Relaxed point defects in N4Hf2MgTi (P-6m2)

Each is one defect in a periodic cell, named by the atoms that it adds and removes. Nearby atoms may have rearranged, and its site needn't be the most stable one. Unless it was free, the lattice is the bulk crystal's, which may come from another functional.

One interstitial H atom (HHf16Mg8N32Ti8), relaxed in r2SCAN with the lattice free:
65
Lattice="3.1287 5.4191 0 3.1287 -5.4191 0 0 0 -20.6983" pbc="T T T"
Hf 1.571 -0.898 -19.276
Hf 4.69 -0.898 -19.276
Hf 3.131 1.803 -19.276
Hf 3.131 -3.61 -19.245
N 3.131 -1.808 -18.089
N 1.562 0.908 -18.089
N 4.699 0.908 -18.089
N 3.131 3.615 -18.084
Mg 3.131 0.002 -16.696
Mg 1.68 2.777 -16.685
Mg 4.581 2.777 -16.685
Mg 3.131 5.29 -16.685
H 3.131 -3.61 -16.483
N 3.131 -3.61 -15.456
N 1.572 -0.897 -15.436
N 4.689 -0.897 -15.436
N 3.131 1.802 -15.436
Ti 3.131 -1.725 -14.262
Ti 1.635 0.866 -14.262
Ti 4.626 0.866 -14.262
Ti 3.131 3.615 -14.225
N 3.131 -5.415 -13.08
N 1.568 -2.708 -13.08
N 4.693 -2.708 -13.08
N 3.131 0.002 -13.066
Hf 3.131 -3.61 -11.816
Hf 1.571 -0.898 -11.802
Hf 4.69 -0.898 -11.802
Hf 3.131 1.803 -11.802
N 3.131 -1.807 -10.354
N 1.564 0.907 -10.354
N 4.697 0.907 -10.354
N 3.131 3.615 -10.354
Hf 3.131 -3.61 -8.904
Hf 1.566 -0.901 -8.902
Hf 4.695 -0.901 -8.902
Hf 3.131 1.808 -8.902
N 1.566 -2.707 -7.632
N 0.002 0.002 -7.632
N 3.131 0.002 -7.632
N 1.566 2.712 -7.632
Ti 3.131 -1.804 -6.433
Ti 1.566 0.906 -6.433
Ti 4.695 0.906 -6.433
Ti 3.13 3.615 -6.433
N 3.131 -3.61 -5.271
N 1.566 -0.901 -5.27
N 4.695 -0.901 -5.27
N 3.13 1.809 -5.27
Mg 1.565 -2.707 -4.046
Mg 0.002 0.001 -4.046
Mg 3.13 0.002 -4.047
Mg 1.567 2.713 -4.046
N 3.131 -1.806 -2.59
N 1.564 0.907 -2.59
N 4.697 0.907 -2.59
N 3.13 3.615 -2.596
Hf 3.131 -3.61 -1.447
Hf 1.566 -0.901 -1.45
Hf 4.695 -0.901 -1.45
Hf 3.13 1.809 -1.45
N 1.564 -2.706 -0.002
N 0.002 0 -0.002
N 3.13 0.002 -0.006
N 1.568 2.713 -0.002
